Relaxed structures: In0.5625Ga0.4375As/In0.5Al0.25Ga0.25As on InP(001)

Each layer is strained to the substrate's lattice, and an alloy is one quasirandom cell.

A superlattice of the two layers (Al5As48Ga16In27), relaxed in r2SCAN:
96
Lattice="8.3226 0 0 0 8.3226 0 0 0 35.2643" pbc="T T T"
Ga 4.202 4.198 0.837
In 8.293 4.191 0.812
In 8.281 8.275 0.828
In 4.196 8.285 0.879
As 2.173 4.262 2.222
As 6.16 4.163 2.332
As 2.064 8.213 2.375
As 6.252 0.003 2.487
Ga 2.095 6.182 3.735
In 2.093 2.129 3.751
Ga 6.23 2.137 3.767
Ga 6.23 6.191 3.751
As 0.002 6.136 5.087
As 4.161 6.151 5.107
As 4.266 2.174 5.218
As 8.219 2.184 5.199
Ga 4.196 4.2 6.598
Ga 8.289 4.199 6.595
In 4.197 8.288 6.617
In 8.283 8.285 6.617
As 2.081 4.168 7.901
As 6.244 4.267 8.017
As 2.088 0.008 8.115
As 6.228 8.219 8.23
In 6.229 2.142 9.582
In 2.103 2.155 9.577
In 2.101 6.183 9.573
Ga 6.232 6.18 9.574
As 8.22 6.218 10.992
As 0.006 2.085 11.111
As 4.272 6.123 11.063
As 4.165 2.203 11.183
Ga 4.206 4.201 12.602
In 8.291 4.191 12.614
In 4.197 8.288 12.556
In 8.279 8.275 12.609
As 2.186 4.265 14.005
As 6.147 4.163 14.119
As 2.102 8.213 14.101
As 6.21 0.004 14.214
In 2.118 2.109 15.506
Ga 6.197 2.115 15.525
Ga 2.124 6.206 15.493
Ga 6.206 6.214 15.509
As 0.005 6.214 16.788
As 8.215 2.097 16.898
As 4.165 6.164 16.914
As 4.263 2.167 17.024
Ga 4.2 4.201 18.4
In 8.288 4.195 18.436
In 8.28 8.28 18.395
In 4.197 8.291 18.454
As 2.197 4.167 19.811
As 2.062 0.006 19.932
As 6.126 4.274 19.929
As 6.255 8.215 20.052
In 2.122 2.126 21.438
In 6.205 2.12 21.438
In 2.12 6.208 21.438
Al 6.206 6.206 21.441
As 8.218 6.129 22.84
As 0.002 2.189 22.953
As 4.272 6.247 22.958
As 4.163 2.079 23.068
Ga 8.287 4.194 24.34
In 8.284 8.289 24.348
Ga 4.189 4.193 24.353
Al 4.19 8.295 24.362
As 2.074 4.269 25.653
As 6.241 4.17 25.757
As 2.184 8.214 25.754
As 6.128 0.003 25.862
Al 2.108 6.209 27.15
In 2.108 2.114 27.155
Ga 6.208 2.12 27.164
Al 6.215 6.217 27.159
As 0 6.246 28.437
As 4.163 6.123 28.538
As 8.213 2.069 28.556
As 4.265 2.189 28.656
In 4.195 8.282 30.041
Ga 4.201 4.195 30.071
In 8.287 4.195 30.056
In 8.275 8.279 30.089
As 2.179 4.162 31.458
As 2.098 0.002 31.569
As 6.147 4.27 31.578
As 6.207 8.212 31.692
In 2.133 2.118 33.083
In 6.2 2.113 33.086
In 2.127 6.208 33.082
Al 6.201 6.207 33.085
As 8.218 6.226 34.46
As 0.006 2.077 34.58
As 4.274 6.153 34.606
As 4.165 2.169 34.725
